Relaxed point defects in MgTi2O5 (Cmcm)

Each is one defect in a periodic cell, named by the atoms that it adds and removes. Nearby atoms may have rearranged, and its site needn't be the most stable one. Unless it was free, the lattice is the bulk crystal's, which may come from another functional.

Nb in place of one Ti atom (Mg20NbO100Ti39, charge +1), relaxed in r2SCAN:
160
Lattice="-5.593 4.8624 10.0147 -7.4574 0 -10.0147 -3.7287 -9.7247 10.0147" pbc="T T T"
O -7.46 0.411 -6.163
Ti -7.46 -1.381 -5.728
O -9.323 -1.819 -5.637
O -7.46 -3.053 -4.396
O -9.346 1.819 -4.369
Ti -9.332 -3.577 -4.331
Nb -7.456 1.298 -4.317
O -9.323 -5.325 -3.871
O -7.456 -0.51 -3.854
O -3.714 -0.457 -3.864
O -9.322 -2.757 -2.501
O -5.595 -2.757 -2.5
Mg -7.458 -1.946 -2.475
O -11.194 2.114 -2.508
O -9.322 -5.322 -1.13
O -11.18 -0.459 -1.136
O -3.731 -0.457 -1.13
O -7.455 -0.448 -1.132
Ti -9.327 -3.569 -0.666
Ti -5.588 -3.573 -0.663
Ti -11.185 1.288 -0.668
O -11.187 -3.047 -0.625
O -7.457 -3.046 -0.62
Ti -7.457 1.286 -0.605
O -9.313 1.82 -0.634
O -5.598 1.82 -0.632
O -11.186 -6.684 0.636
O -7.459 -6.678 0.637
O -9.317 -1.817 0.626
O -5.593 -1.815 0.629
O -1.862 -1.818 0.633
O -11.186 3.041 0.634
Ti -9.321 -6.156 0.668
Ti -11.183 -1.299 0.669
Ti -7.454 -1.308 0.672
Ti -3.727 -1.294 0.672
Ti -13.049 3.565 0.652
Ti -9.323 3.573 0.681
O -11.185 -9.278 1.133
O -9.326 -4.407 1.136
O -5.591 -4.404 1.138
O -11.178 0.454 1.13
O -7.457 0.456 1.15
O -3.729 0.458 1.137
Mg -11.186 -7.823 2.487
Mg -7.449 -7.816 2.51
O -9.321 -6.977 2.515
Mg -5.595 -2.955 2.505
Mg -1.884 -2.972 2.498
Mg -13.048 -2.947 2.497
Mg -9.321 -2.948 2.498
O -11.183 -2.113 2.502
O -7.457 -2.11 2.501
O -3.733 -2.111 2.508
Mg -11.169 1.889 2.5
Mg -7.456 1.911 2.52
Mg -3.732 1.904 2.506
O -13.051 2.713 2.506
O -9.321 2.749 2.514
O -5.593 2.75 2.512
O -13.059 -4.397 3.864
O -9.307 -4.398 3.865
O -5.587 -4.4 3.876
O -11.181 0.454 3.88
O -7.465 0.458 3.882
O -3.732 0.46 3.883
Ti -13.077 -6.133 4.314
Ti -9.289 -6.134 4.314
Ti -5.577 -6.147 4.334
Ti -11.183 -1.3 4.333
Ti -7.459 -1.296 4.339
Ti -3.736 -1.299 4.335
Ti -9.32 3.569 4.338
O -11.186 -6.702 4.377
O -7.449 -6.672 4.387
O -13.045 -1.822 4.386
O -9.32 -1.822 4.384
O -5.594 -1.814 4.383
O -11.19 3.045 4.378
O -7.463 3.052 4.386
O -9.295 -7.903 5.645
O -5.578 -7.913 5.639
O -11.183 -3.049 5.635
O -7.459 -3.049 5.637
O -3.731 -3.043 5.634
O -9.328 1.821 5.635
O -5.606 1.812 5.635
Ti -7.404 -8.437 5.688
Ti -13.042 -3.563 5.69
Ti -9.321 -3.563 5.69
Ti -5.597 -3.568 5.685
Ti -11.187 1.285 5.685
Ti -7.477 1.288 5.686
Ti -3.781 1.286 5.684
O -13.037 -5.325 6.131
O -9.33 -5.324 6.132
O -5.589 -5.321 6.142
O -11.181 -0.464 6.144
O -7.466 -0.462 6.145
O -3.744 -0.459 6.147
O -11.185 -7.57 7.524
O -7.448 -7.609 7.509
O -3.723 -7.615 7.515
Mg -5.581 -6.765 7.516
Mg -13.088 -6.734 7.537
Mg -9.284 -6.733 7.538
O -13.048 -2.752 7.515
O -9.322 -2.752 7.515
O -5.593 -2.751 7.514
Mg -14.912 -1.909 7.516
Mg -11.184 -1.908 7.519
Mg -7.457 -1.91 7.515
Mg -3.729 -1.913 7.516
O -7.464 2.11 7.512
Mg -9.326 2.952 7.52
Mg -5.604 2.954 7.514
O -13.054 -5.312 8.895
O -9.319 -5.311 8.896
O -5.594 -5.321 8.885
O -11.184 -0.46 8.887
O -7.458 -0.46 8.881
O -5.591 4.402 8.878
Ti -3.728 -8.431 9.346
Ti -5.596 -3.566 9.347
Ti -7.46 1.289 9.344
Ti -7.457 -8.432 9.352
O -5.593 -7.911 9.389
Ti -13.051 -3.559 9.357
Ti -9.322 -3.559 9.356
O -14.915 -3.045 9.393
O -11.187 -3.043 9.396
O -7.458 -3.045 9.392
O -9.32 1.817 9.393
O -5.59 1.813 9.386
O -7.457 -6.68 10.648
O -9.321 -1.816 10.646
O -5.59 -1.816 10.641
O -11.187 -6.681 10.658
Ti -9.318 -6.151 10.697
Ti -5.593 -6.154 10.681
Ti -11.184 -1.294 10.693
Ti -7.455 -1.297 10.686
O -7.46 0.455 11.147
O -13.051 -4.403 11.161
O -9.321 -4.402 11.16
O -5.592 -4.406 11.151
O -5.593 -6.977 12.527
Mg -9.317 -2.95 12.523
O -11.181 -2.112 12.525
O -7.453 -2.112 12.52
O -13.049 -4.399 13.901
O -9.322 -4.4 13.892
O -7.462 0.455 13.893
Ti -7.45 -1.298 14.348
O -7.462 -6.673 14.4
Ti -9.329 -6.148 14.35
O -9.314 -1.818 14.401
Ti -9.301 -3.572 15.7
O -7.447 -3.051 15.653
O -9.314 -5.324 16.157

Nb in place of one Ti atom (Mg10NbO50Ti19, charge +1), loosely relaxed in HSE06:
80
Lattice="0 -9.7247 0 0 0 10.0147 -9.3217 -4.8624 0" pbc="T T T"
O -9.319 -11.546 0.636
O -5.595 -11.54 0.621
O -7.459 -6.682 0.627
O -3.725 -6.678 0.619
Ti -9.318 -6.173 0.644
O -1.861 -1.818 0.627
Ti -7.448 -11.013 0.668
Ti -3.729 -11.014 0.668
Ti -5.583 -6.153 0.669
Ti -1.862 -6.154 0.671
O -7.456 -9.276 1.125
O -3.728 -9.273 1.122
O 0 -9.285 1.125
O -5.593 -4.411 1.12
O -1.865 -4.415 1.123
Mg -9.321 -12.687 2.493
O -7.454 -11.83 2.508
Mg -7.435 -7.83 2.492
Mg -3.73 -7.827 2.5
O -9.321 -6.993 2.504
O -5.588 -6.959 2.504
O -1.865 -6.967 2.506
Mg -5.587 -2.964 2.498
Mg -1.883 -2.967 2.49
O -3.73 -2.096 2.503
O -7.439 -9.271 3.873
O -3.719 -9.269 3.886
O 0 -9.314 3.863
O -5.601 -4.406 3.884
O -1.879 -4.409 3.871
Ti -7.423 -10.999 4.304
Ti -3.721 -11.011 4.322
Ti -9.316 -6.236 4.277
Ti -5.59 -6.147 4.323
Ti -1.89 -6.133 4.307
O -5.587 -11.531 4.386
O -7.456 -6.68 4.383
O -3.732 -6.669 4.388
O -0.001 -6.706 4.379
O -1.862 -1.821 4.384
O -7.438 -12.769 5.631
O -5.604 -7.912 5.627
O -1.884 -7.908 5.635
O -3.719 -3.051 5.626
O 0 -3.05 5.6
Ti -7.465 -8.438 5.689
Ti -3.783 -8.438 5.688
Nb -0.002 -8.42 5.691
Ti -5.544 -3.578 5.688
Ti -1.862 -3.574 5.69
O -7.474 -10.179 6.122
O -3.744 -10.175 6.131
O -9.319 -5.355 6.15
O -5.575 -5.313 6.133
O -1.846 -5.317 6.122
O -9.32 -12.454 7.511
O -5.588 -12.484 7.504
Mg -7.423 -11.595 7.531
Mg -3.724 -11.62 7.516
O -7.461 -7.63 7.506
O -3.734 -7.621 7.506
Mg -5.598 -6.757 7.517
Mg -1.898 -6.733 7.533
O -1.86 -2.767 7.503
Mg 0 -1.93 7.536
O -7.454 -10.167 8.895
O -3.722 -10.171 8.889
O -9.32 -5.304 8.89
O -5.599 -5.308 8.891
O -1.865 -5.304 8.896
Ti -3.733 -8.432 9.346
Ti -5.595 -3.569 9.345
O -7.462 -12.765 9.381
Ti -7.453 -8.428 9.352
Ti -0.004 -8.432 9.401
O -5.594 -7.905 9.391
O -1.858 -7.904 9.382
Ti -1.875 -3.566 9.352
O -3.727 -3.042 9.389
O 0 -3.037 9.392

Nb in place of one Ti atom (Mg10NbO50Ti19, atomic moments summing to 0.9 μB), loosely relaxed in HSE06:
80
Lattice="0 -9.7247 0 0 0 10.0147 -9.3217 -4.8624 0" pbc="T T T"
O -9.319 -11.539 0.634
O -5.601 -11.539 0.608
O -7.445 -6.675 0.608
O -3.716 -6.679 0.605
O -1.874 -1.812 0.607
Ti -7.449 -11.015 0.665
Ti -3.731 -11.016 0.674
Ti -9.317 -6.185 0.689
Ti -5.58 -6.156 0.675
Ti -1.861 -6.154 0.665
O -9.321 -14.147 1.133
O -7.447 -9.275 1.122
O -3.73 -9.276 1.124
O -5.589 -4.415 1.124
O -1.873 -4.413 1.122
O -9.32 -7.039 2.437
Mg -9.319 -12.676 2.49
O -7.454 -11.827 2.503
Mg -7.431 -7.822 2.489
Mg -3.719 -7.832 2.498
O -5.565 -6.969 2.477
O -1.863 -6.964 2.501
Mg -5.597 -2.972 2.499
Mg -1.885 -2.96 2.489
O -3.75 -2.106 2.48
O -9.318 -14.113 3.875
O -7.423 -9.276 3.866
O -3.702 -9.272 3.887
O -5.616 -4.41 3.887
O -1.894 -4.414 3.865
Ti -7.417 -10.997 4.315
Ti -3.708 -11.025 4.331
Ti -9.316 -6.224 4.312
Ti -5.604 -6.161 4.332
Ti -1.895 -6.133 4.315
O -5.591 -11.544 4.381
O -7.391 -6.729 4.357
O -3.728 -6.684 4.376
O 0 -6.665 4.382
O -1.925 -1.863 4.365
O -9.321 -7.944 5.614
O -3.736 -3.058 5.646
O -7.426 -12.75 5.661
Ti -7.458 -8.428 5.682
Ti -3.764 -8.445 5.677
Nb -0.003 -8.424 5.673
O -5.585 -7.921 5.655
O -1.896 -7.887 5.669
Ti -5.562 -3.582 5.681
Ti -1.869 -3.563 5.685
O -7.454 -10.17 6.124
O -3.739 -10.179 6.136
O -5.583 -5.317 6.137
O -1.866 -5.307 6.123
O -0.001 -0.475 6.182
O -5.587 -12.478 7.519
O -9.319 -12.428 7.537
Mg -7.431 -11.596 7.53
Mg -3.73 -11.621 7.518
O -7.46 -7.621 7.506
O -3.733 -7.615 7.522
Mg -5.592 -6.761 7.518
Mg -1.889 -6.735 7.53
O -1.864 -2.758 7.504
Mg -0.001 -1.928 7.542
O -7.457 -10.163 8.891
O -3.729 -10.169 8.883
O -9.32 -5.305 8.888
O -5.59 -5.308 8.882
O -1.861 -5.301 8.891
Ti -3.727 -8.432 9.335
Ti -5.6 -3.572 9.338
O -7.46 -12.771 9.392
Ti -7.451 -8.423 9.351
Ti -0.002 -8.448 9.382
O -5.593 -7.91 9.39
O -1.857 -7.908 9.391
Ti -1.877 -3.562 9.353
O -3.728 -3.047 9.391
O 0 -3.038 9.395
